Relaxed structures from a DFT study of the aqueous cleavage of the Si-Cl bond of Si(OH)3-Cl by water (helped by HF); 3 further explicit waters

They can include metastable forms and fragments. Learned potentials proposed many of the starting structures.

The reactants' complex (1 Cl, 1 F, 12 H, 7 O and 1 Si atoms, singlet), relaxed in B3LYP-D4 in a continuum of water:
22
pbc="F F F"
O -2.139 -0.89 -0.513
Si -1.715 0.327 -1.492
O -0.426 -0.056 -2.44
O -1.375 1.719 -0.754
Cl -3.323 0.656 -2.758
O -1.18 -0.746 1.973
F -0.184 1.638 1.495
O 1.265 -1.841 1.384
O 1.921 0.606 0.838
O 2.077 0.873 -1.722
H -1.83 -0.888 0.437
H -0.432 -0.882 -2.95
H -0.913 1.724 0.142
H -0.867 0.197 1.968
H -1.773 -0.842 2.733
H 1.036 1.098 1.127
H 2.771 0.324 -2.12
H 1.733 -2.23 2.139
H 1.758 -0.379 1.042
H 2.011 0.699 -0.178
H 1.226 0.516 -2.068
H 0.36 -1.626 1.715

The products' complex (1 Cl, 1 F, 12 H, 7 O and 1 Si atoms, singlet), relaxed in B3LYP-D4 in a continuum of water:
22
pbc="F F F"
O -2.024 -0.95 0.259
Si -0.779 -1.847 -0.249
O -1.198 -3.419 -0.231
O -0.333 -1.288 -1.731
Cl -2.021 2.137 0.106
O 0.011 1.376 -2.046
F 2.173 1.672 -1.162
O 1.94 0.532 1.026
O 0.572 -1.729 0.69
O 0.262 2.006 2.231
H -2.017 0.041 0.217
H -2.063 -3.693 -0.572
H 0.369 -1.75 -2.217
H -0.128 0.391 -2.051
H -0.647 1.72 -1.374
H 1.07 1.546 -1.627
H 2.08 0.989 0.112
H 1.267 1.123 1.554
H 1.48 -0.344 0.867
H 0.587 -2.19 1.545
H -0.51 2.082 1.616
H -0.09 1.594 3.036

An intermediate (1 Cl, 1 F, 12 H, 7 O and 1 Si atoms, singlet), relaxed in B3LYP-D4 in a continuum of water:
22
pbc="F F F"
O -2.307 -0.208 -1.838
Si -1.4 -1.059 -0.758
O -1.231 -0.466 0.786
O -0.697 -2.499 -1.137
Cl -3.387 -2.233 -0.036
O 1.116 2.839 0.826
F 0.101 2.38 -1.272
O 2.314 -0.756 -0.234
O 0.074 -0.204 -1.331
O 1.096 0.412 1.91
H -3.259 -0.386 -1.801
H -1.917 -0.753 1.408
H -1.228 -3.281 -0.924
H 1.161 1.964 1.312
H 2.035 3.132 0.71
H 0.568 2.608 -0.342
H 2.082 -0.442 0.673
H 2.488 -1.707 -0.147
H 0.051 0.795 -1.359
H 0.984 -0.48 -0.934
H 0.215 0.069 1.619
H 1.143 0.277 2.869
